Relaxed surfaces of AlV2N3Ti3 (P4/mmm)

Miller indices refer to the conventional cell with roughly a = 3.0 Å, c = 11.5 Å. A slab's termination, or an adsorbate's site, needn't be the most stable one. Unless it was free, the lattice is the bulk crystal's, which may come from another functional.

A (001) slab (2 Al, 6 N, 6 Ti and 4 V atoms), relaxed in r2SCAN with the first 4 atoms held:
18
Lattice="4.2257 0 0 0 4.2257 0 0 0 24.0659" pbc="T T F"
V 2.113 0 11.406
V 0 2.113 11.406
Al 0 0 13.069
Al 2.113 2.113 13.069
N 0 0 7.327
N 2.113 2.113 7.327
Ti 2.113 0 7.476
Ti 0 2.113 7.476
N 2.113 0 9.426
N 0 2.113 9.426
Ti 0 0 9.486
Ti 2.113 2.113 9.486
V 2.113 0 14.733
V 0 2.113 14.733
Ti 0 0 16.538
Ti 2.113 2.113 16.538
N 2.113 0 16.758
N 0 2.113 16.758

A (110) slab (12 Al, 36 N, 36 Ti and 24 V atoms), relaxed in r2SCAN:
108
Lattice="4.2257 0 0 0 22.8748 0 0 0 25.2643" pbc="T T F"
N 2.113 3.641 7.247
N 2.113 7.797 7.247
N 2.113 15.078 7.247
N 2.113 19.234 7.247
Al 0 0 7.259
N 0 5.719 7.328
Al 0 11.437 7.259
N 0 17.156 7.328
V 2.113 1.69 7.415
V 2.113 9.747 7.415
V 2.113 13.127 7.415
V 2.113 21.185 7.415
Ti 0 3.727 7.466
Ti 2.113 5.719 7.487
Ti 0 7.71 7.466
Ti 0 15.164 7.466
Ti 2.113 17.156 7.487
Ti 0 19.148 7.466
V 0 1.661 9.326
V 0 9.776 9.326
V 0 13.099 9.326
V 0 21.213 9.326
Al 2.113 0 9.488
Ti 2.113 3.529 9.506
N 0 3.647 9.467
Ti 0 5.719 9.509
N 2.113 5.719 9.468
N 0 7.79 9.467
Ti 2.113 7.908 9.506
Al 2.113 11.437 9.488
Ti 2.113 14.967 9.506
N 0 15.085 9.467
Ti 0 17.156 9.509
N 2.113 17.156 9.468
N 0 19.228 9.467
Ti 2.113 19.345 9.506
Al 0 0 11.448
Al 0 11.437 11.448
V 2.113 1.634 11.642
Ti 0 3.576 11.575
N 2.113 3.628 11.579
N 0 5.719 11.605
Ti 2.113 5.719 11.573
N 2.113 7.809 11.579
Ti 0 7.862 11.575
V 2.113 9.803 11.642
V 2.113 13.072 11.642
Ti 0 15.013 11.575
N 2.113 15.066 11.579
N 0 17.156 11.605
Ti 2.113 17.156 11.573
N 2.113 19.246 11.579
Ti 0 19.299 11.575
V 2.113 21.241 11.642
V 0 1.634 13.622
V 0 9.803 13.622
V 0 13.072 13.622
V 0 21.241 13.622
N 0 3.628 13.685
Ti 2.113 3.576 13.689
Ti 0 5.719 13.692
N 2.113 5.719 13.659
N 0 7.809 13.685
Ti 2.113 7.862 13.689
Ti 2.113 15.013 13.689
N 0 15.066 13.685
Ti 0 17.156 13.692
N 2.113 17.156 13.659
N 0 19.246 13.685
Ti 2.113 19.299 13.689
Al 2.113 0 13.816
Al 2.113 11.437 13.816
Al 0 0 15.776
Ti 0 3.529 15.758
N 2.113 3.647 15.798
N 0 5.719 15.797
Ti 2.113 5.719 15.755
N 2.113 7.79 15.798
Ti 0 7.908 15.758
Al 0 11.437 15.776
Ti 0 14.967 15.758
N 2.113 15.085 15.798
N 0 17.156 15.797
Ti 2.113 17.156 15.755
N 2.113 19.228 15.798
Ti 0 19.345 15.758
V 2.113 1.661 15.939
V 2.113 9.776 15.939
V 2.113 13.099 15.939
V 2.113 21.213 15.939
V 0 1.69 17.849
Ti 2.113 3.727 17.798
Ti 0 5.719 17.777
Ti 2.113 7.71 17.798
V 0 9.747 17.849
V 0 13.127 17.849
Ti 2.113 15.164 17.798
Ti 0 17.156 17.777
Ti 2.113 19.148 17.798
V 0 21.185 17.849
N 2.113 5.719 17.936
N 2.113 17.156 17.936
Al 2.113 0 18.005
N 0 3.641 18.017
N 0 7.797 18.017
Al 2.113 11.437 18.005
N 0 15.078 18.017
N 0 19.234 18.017

A (111) slab (6 Al, 18 N, 18 Ti and 12 V atoms, net moment 0.1 μB), relaxed in r2SCAN with the first 20 atoms held:
54
Lattice="4.2257 0 0 -2.1129 11.6309 0 0 0 26.8642" pbc="T T F"
V 2.113 8.844 11.203
Al 0 10.479 11.505
V 0 0.484 11.807
N 0 2.435 12.168
Ti 2.113 2.357 12.153
Ti 0 4.472 12.544
N 2.113 4.472 12.544
N 0 6.509 12.921
Ti 2.113 6.588 12.935
V 0 8.461 13.281
Al 2.113 10.096 13.583
V 2.113 0.1 13.885
Ti 0 1.973 14.231
N 2.113 2.051 14.246
N 0 4.088 14.622
Ti 2.113 4.088 14.622
N 2.113 6.125 14.998
Ti 0 6.204 15.013
V 2.113 8.077 15.359
Al 0 9.712 15.661
Al 0 11.321 7.439
V 0 1.298 7.729
N 0 3.231 7.918
Ti 2.113 3.266 8.143
N 2.113 5.249 8.363
Ti 0 5.222 8.516
N 0 7.289 8.683
Ti 2.113 7.19 8.87
V 0 9.164 9.159
Al 2.113 10.809 9.357
V 2.113 0.855 9.717
Ti 0 2.715 10.107
N 2.113 2.816 10.095
Ti 2.113 4.849 10.507
N 0 4.858 10.47
N 2.113 6.89 10.849
Ti 0 6.978 10.907
V 2.113 11.329 16.019
Ti 2.113 1.557 16.269
N 0 1.676 16.325
Ti 0 3.723 16.659
N 2.113 3.704 16.699
N 0 5.755 17.072
Ti 2.113 5.87 17.057
V 0 7.691 17.633
Al 2.113 9.331 17.713
V 0 10.983 18.015
Ti 0 1.368 18.293
N 2.113 1.255 18.496
Ti 2.113 3.332 18.642
N 0 3.301 18.798
Ti 0 5.295 19.023
N 2.113 5.339 19.244
V 2.113 7.275 19.353

A (112) slab (12 Al, 36 N, 36 Ti and 24 V atoms), relaxed in r2SCAN:
108
Lattice="4.2257 0 0 0 24.3862 0 0 0 27.4209" pbc="T T F"
V 2.113 1.669 7.511
V 2.113 13.862 7.511
N 2.113 3.549 7.961
N 2.113 15.743 7.961
Ti 0 3.552 8.188
Ti 0 15.745 8.188
N 0 5.461 8.769
Al 2.113 11.595 8.849
N 0 17.654 8.769
Al 2.113 23.788 8.849
Ti 2.113 5.405 8.924
Ti 2.113 17.598 8.924
V 0 0.99 9.081
V 0 13.183 9.081
N 2.113 7.404 9.43
N 2.113 19.597 9.43
Ti 0 7.29 9.591
Ti 0 19.483 9.591
Ti 2.113 2.607 10.013
N 0 2.749 10.029
Ti 2.113 14.8 10.013
N 0 14.942 10.029
V 2.113 9.145 10.249
V 2.113 21.338 10.249
Al 0 10.81 10.474
Al 0 23.003 10.474
Ti 0 4.677 10.802
N 2.113 4.682 10.769
Ti 0 16.87 10.802
N 2.113 16.875 10.769
V 2.113 0.052 11.38
V 2.113 12.245 11.38
N 0 6.631 11.499
N 0 18.824 11.499
Ti 2.113 6.713 11.588
Ti 2.113 18.906 11.588
Ti 0 1.911 11.951
N 2.113 1.959 11.979
V 0 8.554 11.997
Ti 0 14.104 11.951
N 2.113 14.152 11.979
V 0 20.747 11.997
Ti 2.113 3.92 12.723
Ti 2.113 16.113 12.723
N 0 3.908 12.752
Al 2.113 9.963 12.829
N 0 16.101 12.752
Al 2.113 22.156 12.829
V 0 11.569 13.124
V 0 23.762 13.124
Ti 0 5.928 13.497
N 2.113 5.872 13.473
Ti 0 18.121 13.497
N 2.113 18.065 13.473
Ti 2.113 1.139 13.924
N 0 1.195 13.948
Ti 2.113 13.332 13.924
N 0 13.388 13.948
V 2.113 7.691 14.297
V 2.113 19.884 14.297
Al 0 9.298 14.592
Al 0 21.491 14.592
Ti 0 3.148 14.698
N 2.113 3.16 14.668
Ti 0 15.341 14.697
N 2.113 15.353 14.668
N 0 5.108 15.442
V 2.113 10.706 15.423
N 0 17.301 15.442
V 2.113 22.899 15.423
Ti 2.113 5.156 15.47
Ti 2.113 17.349 15.47
Ti 0 0.355 15.833
Ti 0 12.548 15.833
N 2.113 0.436 15.921
N 2.113 12.629 15.921
V 0 7.015 16.041
V 0 19.208 16.041
Ti 2.113 2.391 16.619
Ti 2.113 14.584 16.619
N 0 2.385 16.652
N 0 14.578 16.652
Al 2.113 8.45 16.947
Al 2.113 20.643 16.947
V 0 10.116 17.172
V 0 22.309 17.172
N 2.113 4.319 17.391
Ti 0 4.461 17.408
N 2.113 16.512 17.391
Ti 0 16.654 17.408
Ti 2.113 11.97 17.83
Ti 2.113 24.164 17.83
N 0 11.857 17.991
N 0 24.05 17.991
V 2.113 6.077 18.34
V 2.113 18.27 18.339
Ti 0 1.662 18.497
Ti 0 13.855 18.497
Al 0 7.666 18.572
Al 0 19.859 18.572
N 2.113 1.606 18.652
N 2.113 13.799 18.652
Ti 2.113 3.516 19.233
Ti 2.113 15.709 19.233
N 0 3.518 19.46
N 0 15.711 19.459
V 0 5.398 19.91
V 0 17.592 19.91
